Relaxed surfaces of MgInAlO4 (Cmcm)

Miller indices refer to the conventional cell with roughly a = 5.8 Å, b = 8.8 Å, c = 6.3 Å. A slab's termination, or an adsorbate's site, needn't be the most stable one. Unless it was free, the lattice is the bulk crystal's, which may come from another functional.

A (112) slab (8 Al, 8 In, 8 Mg and 32 O atoms), relaxed in r2SCAN:
56
Lattice="5.2581 0 0 -1.0851 11.5728 0 0 0 23.8355" pbc="T T F"
O 0.81 0.096 7.186
O 3.295 2.16 7.265
O 3.188 5.738 7.338
O -0.15 7.927 7.536
Al 4.855 1.386 7.673
Mg 1.772 7.247 7.745
In 2.269 3.918 7.857
In 4.243 9.834 7.976
O 0.544 2.758 8.271
Al 4.499 6.433 8.303
Mg 2.278 0.812 8.35
O 2.386 8.974 8.512
O 0.829 5.636 8.598
O 4.138 0.193 8.803
O 3.72 6.768 9.843
O 2.907 3.754 9.939
O -0.103 9.759 9.915
Mg -0.286 3.437 10.012
Al 1.648 9.325 10.091
O 1.663 1.13 10.209
In 2.034 5.711 10.573
In 4.114 11.56 10.697
O 1.343 7.791 11.038
Mg -0.65 8.07 10.989
Al 2.591 2.331 11.061
O 2.391 10.454 11.175
O 4.325 1.932 11.293
O 0.286 4.79 11.286
O 1.801 2.757 12.55
O 3.02 5.615 12.543
O 3.868 8.666 12.661
Al 4.754 5.216 12.774
Mg 1.651 11.05 12.847
O -0.341 11.329 12.797
In 2.146 7.56 13.138
In 0.052 1.836 13.262
O 0.423 6.417 13.626
Al -0.646 9.795 13.744
Mg 2.372 4.11 13.824
O 4.438 3.793 13.897
O 1.105 9.361 13.92
O 3.625 0.779 13.992
O 3.207 7.354 15.033
O 1.257 1.911 15.237
O 3.874 10.146 15.324
Al 2.846 1.114 15.532
Mg -0.191 6.735 15.485
O 1.542 4.789 15.565
In 2.016 9.286 15.859
In -0.182 3.629 15.978
Mg 0.315 0.3 16.091
Al 2.489 6.161 16.163
O 1.151 11.193 16.3
O 4.156 1.809 16.498
O 4.05 5.387 16.571
O 1.276 7.452 16.65

A (110) slab (6 Al, 6 In, 6 Mg and 24 O atoms), relaxed in r2SCAN:
42
Lattice="5.2581 0 0 0 6.3838 0 0 0 27.3477" pbc="T T F"
Mg 2.613 4.788 7.442
O 1.741 0.119 7.482
Al 2.581 1.596 7.506
O 1.741 3.073 7.482
O 4.496 4.788 7.634
O 4.265 1.596 7.765
In 5.239 3.215 8.783
In 5.239 6.36 8.783
O 3.448 3.32 10.007
O 0.971 4.788 10.045
O 3.448 6.256 10.007
O 0.791 1.596 10.158
Al 2.699 4.788 10.549
Mg 2.821 1.596 10.597
Al 0.465 1.596 11.953
Mg 0.392 4.788 12.006
O 2.418 4.788 12.337
O 4.916 0.146 12.476
O 2.192 1.596 12.498
O 4.916 3.046 12.476
In 3.172 0 13.674
In 3.172 3.192 13.674
O 4.152 4.788 14.85
O 1.427 3.338 14.872
O 1.427 6.237 14.872
O 3.925 1.596 15.011
Mg 0.693 1.596 15.342
Al 0.62 4.788 15.395
Al 3.644 1.596 16.798
Mg 3.523 4.788 16.75
O 0.294 4.788 17.189
O 2.895 0.128 17.341
O 0.114 1.596 17.303
O 2.895 3.064 17.341
In 1.104 0.023 18.565
In 1.104 3.168 18.565
O 2.078 4.788 19.582
O 1.847 1.596 19.714
Al 3.762 4.788 19.842
Mg 3.73 1.596 19.906
O 4.602 3.311 19.865
O 4.602 6.265 19.865

A (111) slab (12 Al, 12 In, 12 Mg and 48 O atoms), relaxed in r2SCAN:
84
Lattice="8.2705 0 0 -2.6531 10.1761 0 0 0 25.8898" pbc="T T F"
O 0.739 8.079 7.236
O 2.379 2.709 7.346
Mg 2.691 0.918 7.614
Mg 1.191 6.123 7.842
O 4.698 0.818 7.933
In 2.467 8.966 7.854
O 0.147 4.403 7.998
O 3.008 6.865 8.02
O -1.303 9.59 8.113
Al 1.44 3.319 8.613
Al -0.171 8.39 8.725
O 5.166 3.67 9.048
In 6.75 4.973 9.093
Al 5.232 1.923 9.249
In 8.101 0.123 9.279
O -0.121 6.738 9.363
O 3.872 8.893 9.418
Al 3.919 7.06 9.49
O 1.149 1.822 9.632
O 6.822 1.596 9.85
O 2.148 4.457 9.832
O 5.541 6.58 9.796
O 0.842 9.335 9.868
Mg 3.892 3.927 10.529
O 4.186 1.887 10.786
O 2.897 6.958 10.969
Mg 2.448 8.912 10.984
In 2.404 0.711 11.062
O -0.725 4.452 11.056
In 1.039 5.764 11.083
O -1.993 9.49 11.126
Mg -0.217 2.486 11.176
Mg -1.714 7.42 11.303
O 4.794 4.825 12.032
O 0.095 7.393 12.035
O 1.443 2.206 12.227
O 3.532 9.973 12.18
Al 6.429 4.396 12.478
Al 5.17 9.514 12.539
In 4.95 1.382 12.885
O 6.685 2.672 12.877
O 5.256 7.752 12.946
O 0.62 10.082 12.944
O 1.844 4.986 13.012
In 3.579 6.275 13.005
Al 2.1 3.261 13.412
Al 0.706 8.32 13.351
O -1.185 5.452 13.663
O 2.343 7.86 13.71
O 0.163 0.264 13.855
O 3.734 2.832 13.857
Mg 1.972 0.237 14.587
Mg 0.476 5.171 14.714
In 7.489 1.894 14.807
O 0.983 3.205 14.834
In 6.124 6.947 14.828
O -0.402 8.343 14.764
O 5.632 0.699 14.921
Mg 3.428 8.921 14.906
O 4.342 5.77 15.104
Mg 4.637 3.73 15.36
O 1.706 6.061 16.04
O 5.033 8.499 16.021
O 2.988 1.078 16.094
O 6.381 3.2 16.058
O -0.891 5.836 16.258
Al 4.61 0.597 16.4
O 0.379 0.919 16.527
O 2.003 8.94 16.471
Al 3.297 5.735 16.641
In 0.427 7.535 16.611
In 1.778 2.684 16.797
O 3.363 3.987 16.841
Al -2.224 9.444 17.165
Al 7.088 4.339 17.277
O -1.092 8.244 17.777
O 5.521 0.792 17.869
O 0.111 3.255 17.892
Mg 7.337 1.535 18.048
O 3.83 6.84 17.957
In 3.408 8.867 18.036
Mg 5.837 6.74 18.276
O 6.15 4.949 18.543
O 5.136 9.754 18.653

A (201) slab (16 Al, 16 In, 16 Mg and 64 O atoms), relaxed in r2SCAN with the first 44 atoms held:
112
Lattice="8.7885 0 0 0 14.0131 0 0 0 24.8639" pbc="T T F"
O 2.286 1.064 10.516
In 4.394 1.19 10.459
O 6.68 8.07 10.516
In 0 8.197 10.459
O 8.659 3.199 11.028
O 4.264 10.206 11.028
Mg 2.986 6.743 11.116
Al 5.734 6.743 11.116
Al 1.34 13.749 11.116
Mg 7.38 13.749 11.116
O 4.264 3.279 11.205
O 8.659 10.286 11.205
O 6.68 5.415 11.717
O 2.286 12.421 11.717
O 2.108 5.162 11.831
In 0 5.288 11.774
O 6.502 12.169 11.831
In 4.394 12.295 11.774
O 0.13 0.291 12.344
O 4.524 7.298 12.344
Al 3.054 3.834 12.432
Mg 5.802 3.834 12.432
Mg 1.408 10.841 12.432
Al 7.449 10.841 12.432
O 4.524 0.371 12.52
O 0.13 7.377 12.52
O 2.108 2.506 13.033
O 6.502 9.513 13.033
O 6.68 2.254 13.147
In 0 2.38 13.09
O 2.286 9.26 13.147
In 4.394 9.387 13.09
Mg 2.986 0.926 13.747
Al 5.734 0.926 13.747
O 4.264 4.389 13.659
Al 1.34 7.933 13.747
Mg 7.38 7.933 13.747
O 8.659 11.396 13.659
O 8.659 4.469 13.836
O 4.264 11.476 13.836
O 2.286 6.605 14.348
O 6.68 13.611 14.348
In 4.394 6.478 14.405
In 0 13.485 14.405
O 0.111 6.14 7.182
O 4.353 12.214 7.207
O 0.737 12.423 7.316
O 2.801 6.535 7.501
Al 8.031 7.611 7.5
O 6.462 6.873 7.556
Mg 2.601 11.948 7.632
O 6.565 13.99 7.639
In 8.58 0.03 7.998
Mg 5.868 1.696 8.044
In 4.518 7.314 8.014
Al 1.466 5.799 8.306
Al 5.569 12.614 8.314
Mg 7.459 5.313 8.373
O 8.493 8.973 8.386
O 8.75 2.015 8.547
O 4.111 2.2 8.548
O 4.401 9.175 8.678
O 6.527 3.685 8.773
O 2.144 4.299 8.918
O 6.715 11.332 8.874
In 8.782 11.136 8.995
O 2.041 10.798 9.089
In 4.224 4.128 9.235
Mg 1.557 2.572 9.564
O 0.144 6.096 9.682
Al 7.606 2.635 9.771
Al 3.087 9.618 9.767
Mg 5.894 9.802 9.786
O 4.788 13.217 9.848
O 4.565 6.122 9.89
O 0.092 13.197 9.951
O 6.551 1.339 10.185
O 2.131 8.226 10.293
O 6.525 6.449 14.571
O 2.156 13.336 14.679
O 4.486 1.478 14.913
O 0.394 1.458 15.016
O 0.171 8.553 14.974
Mg 1.499 4.873 15.078
Al 7.481 5.057 15.097
Al 3.212 12.04 15.093
O 4.539 8.579 15.182
Mg 5.951 12.103 15.299
In 8.619 10.547 15.628
O 6.436 3.877 15.774
In 4.388 3.539 15.869
O 6.538 10.376 15.946
O 2.321 3.343 15.99
O 2.133 10.99 16.091
O 0.007 5.5 16.186
O 8.505 12.475 16.316
O 4.355 12.66 16.317
Al 1.175 2.061 16.55
O 4.098 5.703 16.478
Mg 3.065 9.362 16.491
Al 5.86 8.876 16.558
Mg 1.474 12.979 16.82
In 4.186 0.632 16.866
In 0.124 7.361 16.85
O 2.171 0.685 17.225
Mg 6.995 2.727 17.232
O 2.067 7.803 17.308
Al 3.637 7.064 17.364
O 7.195 8.14 17.363
O 5.132 2.253 17.548
O 8.747 2.462 17.657
O 4.505 8.535 17.681
